Relaxed structures from a DFT study of these cases:
- a single Mo adatom on bare C54-TiSi2(001)
- a 2-atom Mo cluster on bare C54-TiSi2(001)
- a 3-atom Mo cluster on bare C54-TiSi2(001)
- a 4-atom Mo cluster on bare C54-TiSi2(001)
- a 5-atom Mo cluster on bare C54-TiSi2(001)
- a 6-atom Mo cluster on bare C54-TiSi2(001)

They can include metastable forms and reference structures, such as a clean host or a free molecule. Learned potentials proposed many of the starting structures, and made any amorphous part.

A slab (Mo5Si64Ti32, net moment 1.3 μB), relaxed in r2SCAN+rVV10 with the first 48 atoms held:
101
Lattice="12.5473 0 0 -1.763 12.492 0 0 0 25" pbc="T T F"
Si 4.962 0.254 2
Ti 2.242 0.781 2
Si 12.07 1.307 2
Si 9.447 1.816 2
Ti 6.727 2.342 2
Si 4.008 2.869 2
Si 1.384 3.377 2
Ti 11.212 3.904 2
Si 8.493 4.43 2
Si 5.869 4.938 2
Ti 3.15 5.465 2
Si 0.43 5.992 2
Si 10.354 6.5 2
Ti 7.634 7.027 2
Si 4.915 7.553 2
Si 2.292 8.062 2
Ti -0.428 8.588 2
Si 9.4 9.115 2
Si 6.776 9.623 2
Ti 4.057 10.15 2
Si 1.338 10.676 2
Si -1.286 11.184 2
Ti 8.542 11.711 2
Si 5.822 12.238 2
Ti 0 0 4.127
Si 9.828 0.527 4.127
Si 7.204 1.035 4.127
Ti 4.485 1.562 4.127
Si 1.765 2.088 4.127
Si 11.689 2.596 4.127
Ti 8.97 3.123 4.127
Si 6.25 3.65 4.127
Si 3.627 4.158 4.127
Ti 0.907 4.684 4.127
Si 10.735 5.211 4.127
Si 8.111 5.719 4.127
Ti 5.392 6.246 4.127
Si 2.673 6.773 4.127
Si 0.049 7.281 4.127
Ti 9.877 7.807 4.127
Si 7.158 8.334 4.127
Si 4.534 8.842 4.127
Ti 1.814 9.369 4.127
Si -0.905 9.896 4.127
Si 9.019 10.404 4.127
Ti 6.299 10.93 4.127
Si 3.58 11.457 4.127
Si 0.956 11.965 4.127
Si 8.118 2.019 6.244
Ti 7.201 4.641 6.205
Ti 11.638 6.274 6.25
Ti 3.594 7.826 6.247
Si 0.882 8.334 6.237
Si 3.567 0.521 6.281
Si 0.929 1.059 6.27
Ti 10.793 1.542 6.314
Si 5.408 2.642 6.347
Ti 2.693 3.119 6.324
Si -0.049 3.706 6.308
Si 9.913 4.147 6.256
Si 4.445 5.242 6.278
Si 1.822 5.753 6.252
Si 8.918 6.794 6.27
Si 6.313 7.24 6.335
Si 10.817 8.834 6.268
Ti 8.113 9.338 6.276
Si 5.369 9.881 6.306
Si 2.768 10.379 6.276
Ti 0.022 10.938 6.298
Si 9.872 11.442 6.256
Si 7.248 11.898 6.285
Ti 6.293 0.003 6.35
Si 9.765 2.812 8.342
Si 0.514 9.49 8.323
Si 11.249 0.081 8.354
Si 3.181 1.609 8.418
Ti 0.326 2.374 8.41
Mo 7.101 2.865 8.391
Si 2.067 4.601 8.372
Si -0.367 5.106 8.441
Ti 9.355 5.438 8.373
Si 6.721 5.64 8.386
Si 3.869 6.597 8.42
Ti 1.309 7.071 8.395
Si 11.181 7.648 8.377
Si 3.133 9.117 8.409
Ti 10.39 10.161 8.393
Si 7.622 10.594 8.414
Ti 2.168 11.631 8.404
Si -0.499 12.422 8.388
Ti 8.464 0.571 8.451
Ti 4.658 3.958 8.491
Si 8.599 8.15 8.538
Ti 5.843 8.472 8.494
Si 4.892 11.044 8.472
Si 5.74 0.842 8.916
Si 11.101 3.831 10.046
Mo 5.372 6.285 10.324
Mo 7.786 6.591 10.322
Mo 8.572 4.101 10.353
Mo 6.24 4.024 10.639

A slab (Mo5Si64Ti32, net moment 0.6 μB), relaxed in RPBE with the first 48 atoms held:
101
Lattice="12.5473 0 0 -1.763 12.492 0 0 0 25" pbc="T T F"
Si 4.962 0.254 2
Ti 2.242 0.781 2
Si 12.07 1.307 2
Si 9.447 1.816 2
Ti 6.727 2.342 2
Si 4.008 2.869 2
Si 1.384 3.377 2
Ti 11.212 3.904 2
Si 8.493 4.43 2
Si 5.869 4.938 2
Ti 3.15 5.465 2
Si 0.43 5.992 2
Si 10.354 6.5 2
Ti 7.634 7.027 2
Si 4.915 7.553 2
Si 2.292 8.062 2
Ti -0.428 8.588 2
Si 9.4 9.115 2
Si 6.776 9.623 2
Ti 4.057 10.15 2
Si 1.338 10.676 2
Si -1.286 11.184 2
Ti 8.542 11.711 2
Si 5.822 12.238 2
Ti 0 0 4.127
Si 9.828 0.527 4.127
Si 7.204 1.035 4.127
Ti 4.485 1.562 4.127
Si 1.765 2.088 4.127
Si 11.689 2.596 4.127
Ti 8.97 3.123 4.127
Si 6.25 3.65 4.127
Si 3.627 4.158 4.127
Ti 0.907 4.684 4.127
Si 10.735 5.211 4.127
Si 8.111 5.719 4.127
Ti 5.392 6.246 4.127
Si 2.673 6.773 4.127
Si 0.049 7.281 4.127
Ti 9.877 7.807 4.127
Si 7.158 8.334 4.127
Si 4.534 8.842 4.127
Ti 1.814 9.369 4.127
Si -0.905 9.896 4.127
Si 9.019 10.404 4.127
Ti 6.299 10.93 4.127
Si 3.58 11.457 4.127
Si 0.956 11.965 4.127
Ti -0.865 6.254 6.223
Si 8.864 6.864 6.233
Si 3.521 0.56 6.32
Si 0.911 1.053 6.328
Si 8.076 2.035 6.288
Si 5.425 2.54 6.342
Ti 2.709 3.126 6.315
Si -0.006 3.625 6.315
Si 9.937 4.12 6.277
Si 4.486 5.181 6.315
Si 1.876 5.669 6.315
Si 0.893 8.355 6.338
Si 10.774 8.88 6.31
Ti 8.066 9.385 6.292
Si 5.354 9.925 6.315
Si 2.734 10.434 6.292
Si 9.858 11.464 6.343
Si 7.241 11.938 6.318
Ti 4.5 12.485 6.266
Ti 10.735 1.575 6.407
Ti 7.192 4.679 6.418
Si 6.322 7.24 6.391
Ti 3.622 7.805 6.366
Ti 0.03 10.931 6.374
Si -0.422 4.963 8.317
Ti 9.478 5.567 8.281
Si 11.21 7.544 8.302
Si 7.353 2.91 8.402
Ti 1.359 6.974 8.444
Si 3.044 9.302 8.425
Si 11.274 0.133 8.493
Ti 8.552 0.687 8.507
Si 3.141 1.852 8.514
Ti 0.385 2.396 8.541
Ti 4.962 3.858 8.508
Si 4.239 6.336 8.451
Si 8.427 8.219 8.535
Ti 5.77 8.624 8.472
Ti 10.378 10.111 8.546
Si 7.591 10.655 8.483
Si 4.927 11.218 8.478
Ti 2.178 11.737 8.481
Si -0.496 12.382 8.459
Si 5.734 1.107 8.554
Si 2.326 4.3 8.64
Si 10.116 2.979 8.725
Si 0.522 9.547 8.707
Si 6.759 6.194 8.995
Mo 8.24 4.436 10.001
Mo 9.839 7.116 10.337
Mo 0.783 5.403 10.423
Mo 10.945 4.818 10.488
Mo -0.307 7.705 10.488

A slab (Mo5Si64Ti32), relaxed in PBEsol with the first 48 atoms held:
101
Lattice="12.5473 0 0 -1.763 12.492 0 0 0 25" pbc="T T F"
Si 4.962 0.254 2
Ti 2.242 0.781 2
Si 12.07 1.307 2
Si 9.447 1.816 2
Ti 6.727 2.342 2
Si 4.008 2.869 2
Si 1.384 3.377 2
Ti 11.212 3.904 2
Si 8.493 4.43 2
Si 5.869 4.938 2
Ti 3.15 5.465 2
Si 0.43 5.992 2
Si 10.354 6.5 2
Ti 7.634 7.027 2
Si 4.915 7.553 2
Si 2.292 8.062 2
Ti -0.428 8.588 2
Si 9.4 9.115 2
Si 6.776 9.623 2
Ti 4.057 10.15 2
Si 1.338 10.676 2
Si -1.286 11.184 2
Ti 8.542 11.711 2
Si 5.822 12.238 2
Ti 0 0 4.127
Si 9.828 0.527 4.127
Si 7.204 1.035 4.127
Ti 4.485 1.562 4.127
Si 1.765 2.088 4.127
Si 11.689 2.596 4.127
Ti 8.97 3.123 4.127
Si 6.25 3.65 4.127
Si 3.627 4.158 4.127
Ti 0.907 4.684 4.127
Si 10.735 5.211 4.127
Si 8.111 5.719 4.127
Ti 5.392 6.246 4.127
Si 2.673 6.773 4.127
Si 0.049 7.281 4.127
Ti 9.877 7.807 4.127
Si 7.158 8.334 4.127
Si 4.534 8.842 4.127
Ti 1.814 9.369 4.127
Si -0.905 9.896 4.127
Si 9.019 10.404 4.127
Ti 6.299 10.93 4.127
Si 3.58 11.457 4.127
Si 0.956 11.965 4.127
Si 8.093 2.029 6.243
Si 9.937 4.118 6.226
Ti -0.863 6.254 6.171
Si 8.864 6.874 6.188
Si 2.721 10.438 6.248
Ti 4.5 12.484 6.233
Si 3.526 0.556 6.278
Si 0.896 1.059 6.284
Si 5.412 2.547 6.299
Ti 2.708 3.126 6.276
Si 0.013 3.618 6.264
Si 4.494 5.181 6.273
Si 1.868 5.67 6.278
Si 6.313 7.231 6.349
Ti 3.625 7.806 6.333
Si 0.905 8.349 6.295
Si 10.755 8.887 6.26
Ti 8.062 9.389 6.256
Si 5.363 9.918 6.27
Ti 0.03 10.932 6.34
Si 9.869 11.458 6.296
Si 7.231 11.942 6.272
Ti 10.732 1.575 6.369
Ti 7.197 4.676 6.382
Si -0.436 4.957 8.218
Ti 9.506 5.577 8.181
Si 11.203 7.543 8.206
Si 7.292 2.882 8.316
Si 11.266 0.122 8.409
Ti 8.539 0.701 8.414
Si 3.123 1.843 8.431
Ti 4.938 3.865 8.423
Si 4.217 6.337 8.382
Ti 1.329 6.966 8.367
Si 8.433 8.203 8.442
Ti 5.777 8.616 8.387
Si 3.047 9.303 8.351
Si 7.578 10.673 8.401
Si 4.937 11.193 8.39
Ti 2.172 11.723 8.392
Si -0.502 12.391 8.381
Si 5.683 1.111 8.472
Ti 0.382 2.401 8.454
Si 2.3 4.325 8.542
Ti 10.372 10.104 8.458
Si 10.115 3.001 8.599
Si 0.506 9.519 8.594
Si 6.771 6.148 8.804
Mo 8.281 4.415 9.826
Mo 9.84 7.097 10.21
Mo 0.741 5.415 10.29
Mo 10.931 4.836 10.357
Mo -0.326 7.682 10.363

A slab (Mo5Si64Ti32), relaxed in RPBE with the first 48 atoms held:
101
Lattice="12.5473 0 0 -1.763 12.492 0 0 0 25" pbc="T T F"
Si 4.962 0.254 2
Ti 2.242 0.781 2
Si 12.07 1.307 2
Si 9.447 1.816 2
Ti 6.727 2.342 2
Si 4.008 2.869 2
Si 1.384 3.377 2
Ti 11.212 3.904 2
Si 8.493 4.43 2
Si 5.869 4.938 2
Ti 3.15 5.465 2
Si 0.43 5.992 2
Si 10.354 6.5 2
Ti 7.634 7.027 2
Si 4.915 7.553 2
Si 2.292 8.062 2
Ti -0.428 8.588 2
Si 9.4 9.115 2
Si 6.776 9.623 2
Ti 4.057 10.15 2
Si 1.338 10.676 2
Si -1.286 11.184 2
Ti 8.542 11.711 2
Si 5.822 12.238 2
Ti 0 0 4.127
Si 9.828 0.527 4.127
Si 7.204 1.035 4.127
Ti 4.485 1.562 4.127
Si 1.765 2.088 4.127
Si 11.689 2.596 4.127
Ti 8.97 3.123 4.127
Si 6.25 3.65 4.127
Si 3.627 4.158 4.127
Ti 0.907 4.684 4.127
Si 10.735 5.211 4.127
Si 8.111 5.719 4.127
Ti 5.392 6.246 4.127
Si 2.673 6.773 4.127
Si 0.049 7.281 4.127
Ti 9.877 7.807 4.127
Si 7.158 8.334 4.127
Si 4.534 8.842 4.127
Ti 1.814 9.369 4.127
Si -0.905 9.896 4.127
Si 9.019 10.404 4.127
Ti 6.299 10.93 4.127
Si 3.58 11.457 4.127
Si 0.956 11.965 4.127
Si 3.539 0.547 6.307
Si 0.926 1.061 6.306
Ti 10.759 1.575 6.331
Si 8.042 2.086 6.347
Si 5.435 2.565 6.314
Ti 2.696 3.123 6.29
Si -0.043 3.68 6.314
Si 9.898 4.16 6.347
Ti 7.18 4.67 6.33
Si 4.466 5.185 6.306
Si 1.853 5.699 6.307
Ti -0.871 6.263 6.321
Si 8.963 6.752 6.331
Si 6.334 7.243 6.314
Si 0.894 8.332 6.303
Si 10.829 8.819 6.316
Ti 8.088 9.369 6.263
Si 5.347 9.919 6.316
Si 2.735 10.406 6.303
Si 9.843 11.495 6.314
Si 7.214 11.986 6.332
Ti 4.5 12.475 6.321
Ti 3.609 7.794 6.357
Ti 0.02 10.944 6.357
Si 8.563 8.086 8.38
Si 7.612 10.652 8.38
Si 5.769 1.3 8.461
Si 3.145 1.797 8.457
Ti 0.462 2.412 8.499
Si 10.26 2.93 8.489
Si 7.679 3.316 8.489
Ti 4.93 3.834 8.499
Si 2.247 4.449 8.457
Si -0.378 4.946 8.46
Si 4.157 6.333 8.465
Ti 1.439 7.007 8.464
Ti 5.893 8.597 8.478
Si 3.102 9.283 8.462
Si 0.526 9.455 8.462
Ti 10.283 10.141 8.479
Ti 2.19 11.731 8.464
Si -0.528 12.405 8.465
Si 11.226 0.411 8.598
Ti 8.527 0.733 8.562
Ti 9.412 5.513 8.562
Si 6.714 5.835 8.597
Si 11.326 7.446 8.613
Si 4.85 11.293 8.614
Mo 7.282 7.535 10.386
Mo 9.865 8.477 10.429
Mo 6.31 10.26 10.429
Mo 8.892 11.203 10.386
Mo 8.087 9.368 11.855

A slab (Mo5Si64Ti32), relaxed in PBEsol with the first 48 atoms held:
101
Lattice="12.5473 0 0 -1.763 12.492 0 0 0 25" pbc="T T F"
Si 4.962 0.254 2
Ti 2.242 0.781 2
Si 12.07 1.307 2
Si 9.447 1.816 2
Ti 6.727 2.342 2
Si 4.008 2.869 2
Si 1.384 3.377 2
Ti 11.212 3.904 2
Si 8.493 4.43 2
Si 5.869 4.938 2
Ti 3.15 5.465 2
Si 0.43 5.992 2
Si 10.354 6.5 2
Ti 7.634 7.027 2
Si 4.915 7.553 2
Si 2.292 8.062 2
Ti -0.428 8.588 2
Si 9.4 9.115 2
Si 6.776 9.623 2
Ti 4.057 10.15 2
Si 1.338 10.676 2
Si -1.286 11.184 2
Ti 8.542 11.711 2
Si 5.822 12.238 2
Ti 0 0 4.127
Si 9.828 0.527 4.127
Si 7.204 1.035 4.127
Ti 4.485 1.562 4.127
Si 1.765 2.088 4.127
Si 11.689 2.596 4.127
Ti 8.97 3.123 4.127
Si 6.25 3.65 4.127
Si 3.627 4.158 4.127
Ti 0.907 4.684 4.127
Si 10.735 5.211 4.127
Si 8.111 5.719 4.127
Ti 5.392 6.246 4.127
Si 2.673 6.773 4.127
Si 0.049 7.281 4.127
Ti 9.877 7.807 4.127
Si 7.158 8.334 4.127
Si 4.534 8.842 4.127
Ti 1.814 9.369 4.127
Si -0.905 9.896 4.127
Si 9.019 10.404 4.127
Ti 6.299 10.93 4.127
Si 3.58 11.457 4.127
Si 0.956 11.965 4.127
Ti 8.088 9.369 6.208
Si 3.555 0.534 6.258
Si 0.917 1.06 6.262
Ti 10.763 1.577 6.295
Si 8.056 2.079 6.302
Si 5.424 2.571 6.267
Ti 2.696 3.123 6.272
Si -0.032 3.675 6.267
Si 9.884 4.167 6.302
Ti 7.177 4.669 6.295
Si 4.475 5.186 6.262
Si 1.837 5.711 6.258
Ti -0.871 6.261 6.285
Si 8.974 6.748 6.28
Si 6.321 7.247 6.273
Ti 3.603 7.796 6.321
Si 0.904 8.33 6.258
Si 10.822 8.82 6.276
Si 5.354 9.917 6.276
Si 2.725 10.408 6.257
Ti 0.026 10.942 6.321
Si 9.855 11.491 6.273
Si 7.202 11.989 6.28
Ti 4.5 12.477 6.285
Si 8.556 8.09 8.28
Si 7.62 10.648 8.28
Si 5.789 1.326 8.378
Si 3.174 1.75 8.364
Ti 0.462 2.397 8.4
Si 10.258 2.941 8.407
Si 7.681 3.305 8.407
Ti 4.93 3.849 8.4
Si 2.217 4.496 8.364
Si -0.398 4.92 8.378
Si 4.152 6.339 8.386
Ti 1.416 7.013 8.376
Ti 5.91 8.604 8.396
Si 3.11 9.282 8.378
Si 0.518 9.456 8.379
Ti 10.266 10.134 8.396
Ti 2.213 11.724 8.376
Si -0.524 12.399 8.386
Si 11.228 0.378 8.501
Ti 8.537 0.726 8.472
Ti 9.402 5.52 8.472
Si 6.712 5.868 8.501
Si 11.3 7.466 8.514
Si 4.876 11.271 8.514
Mo 7.29 7.556 10.265
Mo 9.843 8.482 10.303
Mo 6.333 10.255 10.303
Mo 8.886 11.181 10.265
Mo 8.088 9.369 11.698

A slab (Mo6Si64Ti32, net moment 1.5 μB), relaxed in r2SCAN+rVV10 with the first 48 atoms held:
102
Lattice="12.5473 0 0 -1.763 12.492 0 0 0 25" pbc="T T F"
Si 4.962 0.254 2
Ti 2.242 0.781 2
Si 12.07 1.307 2
Si 9.447 1.816 2
Ti 6.727 2.342 2
Si 4.008 2.869 2
Si 1.384 3.377 2
Ti 11.212 3.904 2
Si 8.493 4.43 2
Si 5.869 4.938 2
Ti 3.15 5.465 2
Si 0.43 5.992 2
Si 10.354 6.5 2
Ti 7.634 7.027 2
Si 4.915 7.553 2
Si 2.292 8.062 2
Ti -0.428 8.588 2
Si 9.4 9.115 2
Si 6.776 9.623 2
Ti 4.057 10.15 2
Si 1.338 10.676 2
Si -1.286 11.184 2
Ti 8.542 11.711 2
Si 5.822 12.238 2
Ti 0 0 4.127
Si 9.828 0.527 4.127
Si 7.204 1.035 4.127
Ti 4.485 1.562 4.127
Si 1.765 2.088 4.127
Si 11.689 2.596 4.127
Ti 8.97 3.123 4.127
Si 6.25 3.65 4.127
Si 3.627 4.158 4.127
Ti 0.907 4.684 4.127
Si 10.735 5.211 4.127
Si 8.111 5.719 4.127
Ti 5.392 6.246 4.127
Si 2.673 6.773 4.127
Si 0.049 7.281 4.127
Ti 9.877 7.807 4.127
Si 7.158 8.334 4.127
Si 4.534 8.842 4.127
Ti 1.814 9.369 4.127
Si -0.905 9.896 4.127
Si 9.019 10.404 4.127
Ti 6.299 10.93 4.127
Si 3.58 11.457 4.127
Si 0.956 11.965 4.127
Si 3.509 0.568 6.235
Si 0.888 8.332 6.231
Si 2.725 10.434 6.217
Ti -0.013 10.931 6.231
Ti 6.275 0.008 6.283
Si 0.933 1.012 6.307
Ti 10.762 1.547 6.324
Si 8.054 2.08 6.25
Si 5.409 2.57 6.315
Ti 2.702 3.111 6.297
Si -0.01 3.641 6.303
Si 9.903 4.169 6.257
Ti 7.169 4.709 6.322
Si 4.454 5.25 6.339
Si 1.866 5.691 6.271
Ti -0.869 6.232 6.302
Si 8.919 6.798 6.28
Si 6.303 7.335 6.273
Ti 3.613 7.806 6.273
Si 10.821 8.779 6.331
Ti 8.085 9.37 6.253
Si 5.354 9.959 6.333
Si 9.855 11.416 6.267
Si 7.247 11.94 6.271
Si 3.161 9.153 8.304
Si 0.432 9.66 8.303
Ti 2.23 11.773 8.348
Si 11.257 0.052 8.403
Ti 8.631 0.797 8.388
Si 5.95 1.368 8.438
Ti 0.498 2.303 8.443
Si 10.27 3.043 8.373
Si 7.732 3.235 8.373
Ti 5.05 3.952 8.422
Si 2.28 4.504 8.437
Si -0.366 4.869 8.441
Ti 9.334 5.463 8.4
Si 6.599 6.2 8.382
Ti 1.357 7.073 8.381
Si 8.524 8.039 8.396
Si 7.588 10.685 8.391
Si -0.547 12.103 8.448
Si 11.116 7.432 8.546
Ti 5.802 8.666 8.466
Ti 10.303 10.069 8.455
Si 3.168 2.161 8.637
Si 4.016 6.549 8.625
Si 5.028 11.361 8.6
Mo 4.463 0.772 10.323
Mo 0.173 8.362 10.328
Mo 3.376 10.5 10.329
Mo 2.108 0.754 10.372
Mo 2.598 8.118 10.457
Mo 0.887 10.726 10.51

A slab (Mo6Si64Ti32, net moment 0.4 μB), relaxed in r2SCAN+rVV10 with the first 48 atoms held:
102
Lattice="12.5473 0 0 -1.763 12.492 0 0 0 25" pbc="T T F"
Si 4.962 0.254 2
Ti 2.242 0.781 2
Si 12.07 1.307 2
Si 9.447 1.816 2
Ti 6.727 2.342 2
Si 4.008 2.869 2
Si 1.384 3.377 2
Ti 11.212 3.904 2
Si 8.493 4.43 2
Si 5.869 4.938 2
Ti 3.15 5.465 2
Si 0.43 5.992 2
Si 10.354 6.5 2
Ti 7.634 7.027 2
Si 4.915 7.553 2
Si 2.292 8.062 2
Ti -0.428 8.588 2
Si 9.4 9.115 2
Si 6.776 9.623 2
Ti 4.057 10.15 2
Si 1.338 10.676 2
Si -1.286 11.184 2
Ti 8.542 11.711 2
Si 5.822 12.238 2
Ti 0 0 4.127
Si 9.828 0.527 4.127
Si 7.204 1.035 4.127
Ti 4.485 1.562 4.127
Si 1.765 2.088 4.127
Si 11.689 2.596 4.127
Ti 8.97 3.123 4.127
Si 6.25 3.65 4.127
Si 3.627 4.158 4.127
Ti 0.907 4.684 4.127
Si 10.735 5.211 4.127
Si 8.111 5.719 4.127
Ti 5.392 6.246 4.127
Si 2.673 6.773 4.127
Si 0.049 7.281 4.127
Ti 9.877 7.807 4.127
Si 7.158 8.334 4.127
Si 4.534 8.842 4.127
Ti 1.814 9.369 4.127
Si -0.905 9.896 4.127
Si 9.019 10.404 4.127
Ti 6.299 10.93 4.127
Si 3.58 11.457 4.127
Si 0.956 11.965 4.127
Ti 6.277 0.002 6.17
Si 2.697 10.464 6.225
Si 9.849 11.464 6.244
Si 3.525 0.555 6.302
Si 0.923 1.022 6.267
Ti 10.756 1.582 6.318
Si 8.04 2.135 6.264
Si 5.389 2.62 6.277
Ti 2.687 3.094 6.312
Si -0.017 3.651 6.26
Si 9.905 4.186 6.261
Ti 7.192 4.69 6.287
Si 4.475 5.177 6.317
Si 1.862 5.69 6.325
Ti -0.882 6.257 6.316
Si 8.929 6.791 6.263
Ti 3.607 7.783 6.296
Si 0.898 8.327 6.293
Si 10.805 8.844 6.254
Ti 8.079 9.39 6.329
Si 5.394 9.862 6.281
Ti 0.01 10.936 6.262
Si 7.242 11.944 6.293
Si 6.307 7.255 6.38
Si 5.825 1.24 8.211
Si 4.998 11.276 8.211
Si 3.159 9.222 8.292
Si 11.271 0.104 8.357
Ti 8.486 0.815 8.357
Ti 0.418 2.321 8.382
Si 10.246 3.072 8.392
Si -0.271 4.824 8.373
Ti 9.473 5.523 8.399
Si 11.123 7.702 8.396
Si 8.507 7.964 8.384
Si 0.354 9.596 8.365
Ti 10.286 10.148 8.376
Ti 2.28 11.694 8.427
Si -0.482 12.315 8.377
Si 7.687 3.497 8.529
Ti 4.983 3.8 8.509
Si 2.291 4.417 8.451
Si 6.725 5.921 8.51
Si 4.149 6.353 8.483
Ti 1.478 7.1 8.495
Si 3.086 1.803 8.621
Ti 5.742 8.669 8.557
Si 7.658 10.748 8.6
Mo 4.777 0.839 10.338
Mo 6.943 1.818 10.261
Mo 1.712 9.098 10.318
Mo 3.92 10.656 10.307
Mo 6.037 11.806 10.34
Mo 3.66 7.92 10.37

A slab (Mo6Si64Ti32), relaxed in r2SCAN+rVV10 with the first 48 atoms held:
102
Lattice="12.5473 0 0 -1.763 12.492 0 0 0 25" pbc="T T F"
Si 4.962 0.254 2
Ti 2.242 0.781 2
Si 12.07 1.307 2
Si 9.447 1.816 2
Ti 6.727 2.342 2
Si 4.008 2.869 2
Si 1.384 3.377 2
Ti 11.212 3.904 2
Si 8.493 4.43 2
Si 5.869 4.938 2
Ti 3.15 5.465 2
Si 0.43 5.992 2
Si 10.354 6.5 2
Ti 7.634 7.027 2
Si 4.915 7.553 2
Si 2.292 8.062 2
Ti -0.428 8.588 2
Si 9.4 9.115 2
Si 6.776 9.623 2
Ti 4.057 10.15 2
Si 1.338 10.676 2
Si -1.286 11.184 2
Ti 8.542 11.711 2
Si 5.822 12.238 2
Ti 0 0 4.127
Si 9.828 0.527 4.127
Si 7.204 1.035 4.127
Ti 4.485 1.562 4.127
Si 1.765 2.088 4.127
Si 11.689 2.596 4.127
Ti 8.97 3.123 4.127
Si 6.25 3.65 4.127
Si 3.627 4.158 4.127
Ti 0.907 4.684 4.127
Si 10.735 5.211 4.127
Si 8.111 5.719 4.127
Ti 5.392 6.246 4.127
Si 2.673 6.773 4.127
Si 0.049 7.281 4.127
Ti 9.877 7.807 4.127
Si 7.158 8.334 4.127
Si 4.534 8.842 4.127
Ti 1.814 9.369 4.127
Si -0.905 9.896 4.127
Si 9.019 10.404 4.127
Ti 6.299 10.93 4.127
Si 3.58 11.457 4.127
Si 0.956 11.965 4.127
Ti 6.267 0.007 6.245
Si 8.051 2.055 6.247
Ti -0.879 6.226 6.204
Si 3.551 0.589 6.303
Si 0.877 1.095 6.265
Si 5.443 2.578 6.282
Ti 2.715 3.153 6.283
Si -0.012 3.652 6.291
Si 9.903 4.103 6.271
Ti 7.167 4.672 6.314
Si 4.464 5.218 6.268
Si 1.86 5.697 6.282
Si 8.938 6.76 6.26
Si 6.309 7.287 6.255
Ti 3.617 7.815 6.299
Si 0.868 8.363 6.276
Si 10.806 8.832 6.265
Ti 8.055 9.351 6.286
Si 5.368 9.937 6.265
Si 2.737 10.422 6.255
Si 9.833 11.432 6.333
Si 7.255 11.962 6.251
Ti 10.779 1.512 6.354
Ti 0.039 10.944 6.389
Si -0.417 4.986 8.314
Si 11.145 7.442 8.268
Si 1.707 0.281 8.35
Ti 8.536 0.75 8.407
Si 5.851 1.28 8.426
Si 7.714 3.188 8.366
Ti 5.042 3.921 8.391
Ti 9.451 5.426 8.39
Si 6.622 6.167 8.395
Si 4.075 6.362 8.411
Ti 1.297 7.024 8.408
Si 8.434 7.963 8.432
Ti 5.83 8.639 8.373
Si 3.256 9.296 8.36
Si 7.599 10.807 8.35
Si 5.008 11.215 8.387
Ti 2.31 11.746 8.42
Si 3.36 1.988 8.485
Ti 0.404 2.45 8.484
Si 10.251 2.795 8.49
Si 0.845 9.561 8.52
Ti 10.265 9.943 8.501
Si 11.564 0.038 8.56
Si 2.337 4.357 8.554
Mo -0.605 10.983 9.811
Mo -0.308 8.197 10.248
Mo 10.852 4.42 10.297
Mo 0.858 5.426 10.341
Mo 9.817 7.096 10.34
Mo 11.596 6.262 11.723

A slab (Mo6Si64Ti32, net moment 0.6 μB), relaxed in r2SCAN+rVV10 with the first 48 atoms held:
102
Lattice="12.5473 0 0 -1.763 12.492 0 0 0 25" pbc="T T F"
Si 4.962 0.254 2
Ti 2.242 0.781 2
Si 12.07 1.307 2
Si 9.447 1.816 2
Ti 6.727 2.342 2
Si 4.008 2.869 2
Si 1.384 3.377 2
Ti 11.212 3.904 2
Si 8.493 4.43 2
Si 5.869 4.938 2
Ti 3.15 5.465 2
Si 0.43 5.992 2
Si 10.354 6.5 2
Ti 7.634 7.027 2
Si 4.915 7.553 2
Si 2.292 8.062 2
Ti -0.428 8.588 2
Si 9.4 9.115 2
Si 6.776 9.623 2
Ti 4.057 10.15 2
Si 1.338 10.676 2
Si -1.286 11.184 2
Ti 8.542 11.711 2
Si 5.822 12.238 2
Ti 0 0 4.127
Si 9.828 0.527 4.127
Si 7.204 1.035 4.127
Ti 4.485 1.562 4.127
Si 1.765 2.088 4.127
Si 11.689 2.596 4.127
Ti 8.97 3.123 4.127
Si 6.25 3.65 4.127
Si 3.627 4.158 4.127
Ti 0.907 4.684 4.127
Si 10.735 5.211 4.127
Si 8.111 5.719 4.127
Ti 5.392 6.246 4.127
Si 2.673 6.773 4.127
Si 0.049 7.281 4.127
Ti 9.877 7.807 4.127
Si 7.158 8.334 4.127
Si 4.534 8.842 4.127
Ti 1.814 9.369 4.127
Si -0.905 9.896 4.127
Si 9.019 10.404 4.127
Ti 6.299 10.93 4.127
Si 3.58 11.457 4.127
Si 0.956 11.965 4.127
Si 5.425 2.624 6.216
Ti 2.686 3.119 6.173
Si 9.904 4.166 6.243
Si 8.958 6.77 6.237
Ti 6.273 0.006 6.282
Si 3.559 0.482 6.269
Si 0.929 0.981 6.278
Ti 10.758 1.553 6.319
Si 8.004 2.11 6.293
Si -0.029 3.676 6.281
Ti 7.184 4.712 6.268
Si 4.457 5.248 6.271
Si 1.833 5.74 6.29
Ti -0.865 6.227 6.321
Si 6.335 7.27 6.278
Ti 3.62 7.803 6.315
Si 0.894 8.341 6.326
Si 10.821 8.82 6.263
Ti 8.07 9.384 6.299
Si 5.348 9.936 6.297
Si 2.746 10.398 6.34
Ti 0.021 10.913 6.293
Si 9.84 11.445 6.267
Si 7.212 11.993 6.317
Si 3.095 1.845 8.227
Si 2.293 4.38 8.233
Si 5.646 1.343 8.341
Si 8.582 7.925 8.321
Si 11.2 0.043 8.411
Ti 0.487 2.349 8.362
Si 10.34 3.086 8.359
Si 7.87 3.465 8.382
Ti 4.95 3.856 8.367
Ti 9.474 5.515 8.387
Si 6.708 6.08 8.431
Si 11.217 7.63 8.37
Ti 5.888 8.617 8.387
Si 3.158 9.156 8.445
Ti 10.27 10.084 8.403
Si 7.499 10.789 8.438
Ti 8.378 0.833 8.515
Ti 1.41 6.982 8.488
Si 0.52 9.584 8.454
Si 4.905 11.163 8.531
Ti 2.246 11.796 8.526
Si -0.51 12.044 8.543
Si -0.411 4.92 8.647
Si 4.142 6.55 8.562
Mo 1.834 1.312 10.214
Mo 6.548 2.671 10.241
Mo 3.552 4.75 10.27
Mo 6.443 0.349 10.429
Mo 4.112 2.056 10.432
Mo 1.292 3.909 10.354
